Relaxed surfaces of Hg3CrO6 (P3121)

Miller indices refer to the conventional cell with roughly a = 7.2 Å, c = 10.1 Å. A slab's termination, or an adsorbate's site, needn't be the most stable one. Unless it was free, the lattice is the bulk crystal's, which may come from another functional.

A (0001) slab (3 Cr, 9 Hg and 18 O atoms), relaxed in r2SCAN:
30
Lattice="7.1429 0 0 -3.5715 6.1859 0 0 0 23.2695" pbc="T T F"
O 1.795 4.255 7.052
O -3.091 5.588 7.649
O 2.964 0.902 7.823
Hg -0.636 5.026 8.138
Hg 1.159 1.851 8.175
Cr 2.72 4.842 8.246
Hg 4.735 1.925 8.368
O -0.584 2.956 8.477
O 1.8 5.897 9.136
O 3.147 3.576 9.24
O -1.046 5.295 10.639
O 0.634 0.999 10.718
O 4.923 2.046 11.159
Cr 1.56 0 11.635
Hg 5.003 0 11.635
Hg -0.406 3.067 11.567
Hg 3.165 3.119 11.702
O 1.352 4.14 12.11
O 2.525 0.891 12.63
O -2.938 5.187 12.552
O -0.424 2.61 14.029
O 5.372 0.289 14.134
O 2.988 3.23 14.792
Hg 1.164 4.261 14.901
Cr 6.291 1.344 15.024
Hg 2.935 1.16 15.131
Hg -2.413 4.335 15.095
O -0.607 5.284 15.446
O 0.48 0.598 15.621
O 5.367 1.931 16.218
